Relaxed structures: Pmmn CuTe(001) on I4/mcm Cr5B3(112)

4 cells of CuTe(001) on 1 of Cr5B3(112), with [100] along [11-1]; the film is strained by −2.5% and −4.1% in the plane and +3.5% along its normal. The learned potential PET-MAD placed the film on the substrate, for up to three pairs of terminations. DFT then relaxed up to 6 Å on each side of the interface, with the rest of the substrate held and the rest of the film rigid, and the same atoms of each slab alone.

The interface (24 B, 40 Cr, 16 Cu and 16 Te atoms), relaxed in r2SCAN+rVV10:
96
Lattice="6.2281 0 0 0 7.6429 0 0 0 38.4" pbc="T T F"
B 4.266 1.076 7.067
B 4.266 2.751 7.066
Cr 2.36 1.913 7.167
B 1.188 0.098 7.308
B 1.188 3.731 7.31
Cr 0.005 1.912 7.357
B 4.806 5.733 7.785
Cr 3.174 4.392 7.916
Cr 3.174 7.074 7.918
Cr 0.836 5.734 8.146
Cr 5.489 3.856 8.4
Cr 5.489 7.611 8.397
Cr 3.937 1.911 9.047
Cr 1.57 0.623 9.304
Cr 1.569 3.197 9.303
B 6.052 1.911 9.405
Cr 4.668 5.732 9.937
B 0.379 4.83 10.05
B 0.379 6.633 10.05
B 3.522 3.832 10.064
B 3.522 7.633 10.063
Cr 2.344 5.733 10.217
B 0.915 1.911 10.83
Cr 5.463 0.575 10.939
Cr 5.462 3.245 10.94
Cr 3.075 1.912 11.192
Cr 1.541 3.83 11.599
Cr 1.541 7.636 11.6
Cr 0.034 5.732 11.99
Cr 3.847 4.422 12.207
Cr 3.847 7.042 12.207
B 2.157 5.732 12.378
Cr 0.771 1.911 12.938
B 5.825 0 13.09
B 2.711 1.009 13.09
B 2.711 2.813 13.09
B 5.825 3.821 13.09
Cr 4.652 1.91 13.246
B 3.268 5.731 13.808
Cr 1.583 4.422 13.968
Cr 1.58 7.036 13.978
Cr 5.389 5.732 14.201
Cr 3.892 3.82 14.582
Cr 3.886 7.639 14.595
Cr 2.357 1.907 14.998
Cr 6.202 0.59 15.259
Cr 6.196 3.215 15.252
B 4.507 1.899 15.395
Cr 3.095 5.73 15.973
B 1.919 3.833 16.125
B 5.064 4.822 16.106
B 5.058 6.636 16.116
Cr 0.74 5.743 16.246
B 1.921 7.63 16.155
Cr 3.897 0.561 16.92
B 5.567 1.9 16.863
Cr 3.891 3.235 16.879
Cr 1.482 1.906 17.114
Cr 0.067 3.791 17.633
Cr 0.013 0.021 17.689
Cr 4.681 5.72 17.955
Cr 2.249 4.557 18.192
Cr 2.226 6.981 18.3
B 0.517 5.723 18.367
Te 4.367 3.632 19.411
Te 4.371 0.028 19.586
Te 1.15 1.666 19.635
Te 1.569 5.624 20.653
Cu 2.118 3.297 21.663
Cu 4.641 3.693 21.818
Cu 4.372 0.308 22.097
Cu 5.7 5.865 22.124
Cu 1.927 0.919 22.16
Cu 3.213 5.543 22.706
Cu 0.022 2.293 23.027
Cu 3.675 2.173 23.45
Te 0.106 7.62 23.925
Te 1.842 3.771 24.236
Te 5.029 4.228 24.242
Te 3.072 7.517 24.356
Te 0.945 1.942 27.536
Te 4.059 1.942 27.536
Te 0.945 5.763 27.536
Te 4.059 5.763 27.536
Cu 0.955 0.03 29.25
Cu 4.069 0.03 29.25
Cu 0.955 3.852 29.25
Cu 4.069 3.852 29.25
Cu 2.509 1.937 29.797
Cu 5.623 1.937 29.797
Cu 2.509 5.759 29.797
Cu 5.623 5.759 29.797
Te 2.502 0.027 31.518
Te 5.616 0.027 31.518
Te 2.502 3.848 31.518
Te 5.616 3.848 31.518

The strained slab of Pmmn CuTe(001) alone (16 Cu and 16 Te atoms), relaxed in r2SCAN+rVV10:
32
Lattice="6.2281 0 0 0 7.6429 0 0 0 25.6" pbc="T T F"
Te 1.465 1.504 7.242
Te 4.579 1.504 7.244
Te 1.464 5.325 7.242
Te 4.579 5.325 7.242
Cu 1.464 3.416 8.949
Cu 1.463 7.235 8.95
Cu 4.577 3.413 8.951
Cu 4.576 7.237 8.95
Cu 3.017 1.504 9.478
Cu 6.138 1.504 9.477
Cu 3.022 5.325 9.477
Cu 6.132 5.325 9.477
Te 3.053 3.416 11.183
Te 6.167 3.415 11.182
Te 2.991 7.236 11.183
Te 6.105 7.236 11.182
Te 1.466 1.514 14.4
Te 4.58 1.514 14.4
Te 1.466 5.335 14.4
Te 4.58 5.335 14.4
Cu 1.476 3.424 16.114
Cu 4.59 3.424 16.114
Cu 1.476 7.245 16.114
Cu 4.59 7.245 16.114
Cu 3.03 1.509 16.66
Cu 6.144 1.509 16.66
Cu 3.03 5.331 16.66
Cu 6.144 5.331 16.66
Te 3.023 3.421 18.381
Te 6.137 3.421 18.381
Te 3.023 7.242 18.381
Te 6.137 7.242 18.381

The interface (24 B, 40 Cr, 16 Cu and 16 Te atoms), relaxed in r2SCAN+rVV10:
96
Lattice="6.2281 0 0 0 7.6429 0 0 0 38.4" pbc="T T F"
Cr 1.648 5.732 7.113
Cr 5.505 4.448 7.191
B 3.849 5.733 7.198
Cr 5.503 7.016 7.193
B 4.306 1.051 7.818
B 4.309 2.771 7.817
B 1.113 0.047 7.975
Cr 2.353 1.911 8.046
B 1.112 3.775 7.976
Cr 0.001 1.911 8.127
Cr 3.136 4.359 8.635
Cr 3.136 7.106 8.637
B 4.806 5.731 8.655
Cr 0.792 5.732 9.011
Cr 5.45 0.008 9.377
Cr 5.45 3.815 9.381
Cr 3.948 1.912 9.82
Cr 1.524 0.603 10.071
Cr 1.525 3.218 10.071
B 6.057 1.911 10.225
Cr 4.658 5.732 10.769
B 3.5 3.825 10.879
B 0.371 4.826 10.923
B 0.37 6.637 10.923
B 3.501 7.64 10.878
Cr 2.323 5.733 11.06
B 0.923 1.911 11.64
Cr 5.458 0.601 11.798
Cr 5.458 3.221 11.798
Cr 3.043 1.911 12.015
Cr 1.539 0 12.424
Cr 1.539 3.821 12.424
Cr 0.034 5.732 12.833
Cr 3.847 4.422 13.05
Cr 3.847 7.042 13.05
B 2.157 5.732 13.22
Cr 0.767 1.907 13.796
B 5.827 0.001 13.937
B 2.71 1.006 13.935
B 2.712 2.812 13.932
B 5.825 3.819 13.936
Cr 4.651 1.91 14.091
B 3.266 5.731 14.63
Cr 1.571 4.412 14.804
Cr 1.57 7.045 14.808
Cr 5.409 5.733 15.047
Cr 3.898 3.827 15.433
Cr 3.875 7.635 15.45
Cr 2.333 1.909 15.854
Cr 6.183 0.602 16.092
Cr 6.195 3.21 16.079
B 4.483 1.897 16.253
Cr 3.119 5.739 16.724
B 1.91 3.859 16.972
B 5.063 4.846 16.99
Cr 0.737 5.728 17.028
B 5.067 6.627 16.978
B 1.911 7.626 16.976
B 5.536 1.885 17.707
Cr 3.925 3.29 17.679
Cr 3.906 0.537 17.778
Cr 1.372 1.948 18.011
Cr 0.063 3.825 18.457
Cr 0.092 7.535 18.487
Te 4.196 6.151 19.447
Te 3.297 2.084 19.866
Te 1.196 5.613 20.086
Te 0.256 1.724 20.55
Cu 3.196 7.283 21.543
Cu 5.716 6.961 21.591
Cu 5.933 4.355 21.917
Cu 3.51 3.614 21.97
Cu 2.046 1.633 22.412
Cu 4.637 1.312 22.758
Cu 1.568 5.808 22.753
Cu 4.168 5.655 23.12
Te 1.561 3.594 23.959
Te 4.845 3.406 24.184
Te 5.981 7.231 24.197
Te 2.805 7.566 24.212
Te 0.841 1.646 27.447
Te 3.955 1.646 27.447
Te 0.841 5.468 27.447
Te 3.955 5.468 27.447
Cu 0.851 3.556 29.162
Cu 3.965 3.556 29.162
Cu 0.851 7.378 29.162
Cu 3.965 7.378 29.162
Cu 2.405 1.642 29.708
Cu 5.519 1.642 29.708
Cu 2.405 5.463 29.708
Cu 5.519 5.463 29.708
Te 2.398 3.553 31.429
Te 5.512 3.553 31.429
Te 2.398 7.375 31.429
Te 5.512 7.375 31.429

The interface (24 B, 40 Cr, 16 Cu and 16 Te atoms), relaxed in r2SCAN+rVV10:
96
Lattice="6.2281 0 0 0 7.6429 0 0 0 38.4" pbc="T T F"
B 2.558 1.91 6.647
Cr 0.762 0.754 7.011
Cr 0.762 3.066 7.01
Cr 4.696 1.914 7.146
Cr 2.989 0.036 7.509
Cr 2.985 3.787 7.51
Cr 1.564 5.731 7.912
Cr 5.437 4.384 8.133
B 3.757 5.733 8.09
Cr 5.438 7.082 8.13
Cr 2.357 1.91 8.828
B 1.153 0.01 8.994
B 4.277 1.006 8.977
B 4.276 2.817 8.977
B 1.153 3.811 8.992
Cr 6.21 1.912 9.169
B 4.809 5.733 9.652
Cr 3.122 4.441 9.816
Cr 3.122 7.024 9.817
Cr 0.743 5.733 10.046
Cr 5.431 3.829 10.472
Cr 5.431 7.638 10.471
Cr 3.929 1.911 10.884
Cr 1.514 0.599 11.101
Cr 1.515 3.222 11.101
B 6.048 1.911 11.281
Cr 4.654 5.732 11.82
B 3.48 0 11.972
B 3.48 3.821 11.972
B 0.366 4.83 11.972
B 0.366 6.634 11.972
Cr 2.307 5.732 12.124
B 0.92 1.911 12.684
Cr 5.458 0.601 12.855
Cr 5.458 3.221 12.855
Cr 3.043 1.911 13.072
Cr 1.526 0.006 13.476
Cr 1.526 3.816 13.476
Cr 0.029 5.732 13.875
Cr 3.856 4.404 14.145
Cr 3.856 7.06 14.146
B 2.17 5.732 14.254
Cr 0.778 1.911 14.844
B 5.823 0.013 14.995
B 2.72 1.002 15
B 2.72 2.82 14.999
B 5.822 3.808 14.994
Cr 4.653 1.911 15.118
B 3.27 5.732 15.684
Cr 1.549 4.447 15.805
Cr 1.549 7.017 15.805
Cr 5.382 5.732 16.045
Cr 3.822 0.019 16.669
Cr 3.822 3.801 16.669
Cr 2.343 1.911 16.868
Cr 6.111 0.58 17.146
Cr 6.111 3.24 17.145
B 4.472 1.91 17.265
B 1.912 3.895 17.784
Cr 3.109 5.732 17.808
B 1.91 7.569 17.784
B 5.049 4.871 17.994
Cr 0.702 5.729 17.965
B 5.05 6.592 17.994
Te 1.044 1.909 19.127
Te 3.209 5.749 20.521
Te 0.07 5.741 20.65
Te 4.318 1.927 20.872
Cu 6.123 0.323 22.114
Cu 6.134 3.598 22.263
Cu 3.492 3.908 22.341
Cu 3.445 7.584 22.353
Cu 1.909 1.93 22.504
Cu 1.64 5.68 22.728
Cu 5.146 5.799 23.084
Cu 4.677 1.916 23.383
Te 1.488 0.064 24.255
Te 1.738 3.725 24.346
Te 4.859 3.947 24.789
Te 4.598 7.557 24.82
Te 3.093 1.915 27.851
Te 6.208 1.915 27.851
Te 3.093 5.737 27.851
Te 6.208 5.737 27.851
Cu 3.103 0.004 29.566
Cu 6.218 0.004 29.566
Cu 3.103 3.825 29.566
Cu 6.218 3.825 29.566
Cu 1.543 1.911 30.112
Cu 4.657 1.911 30.112
Cu 1.543 5.732 30.112
Cu 4.657 5.732 30.112
Te 1.536 0.001 31.833
Te 4.651 0.001 31.833
Te 1.536 3.822 31.833
Te 4.651 3.822 31.833
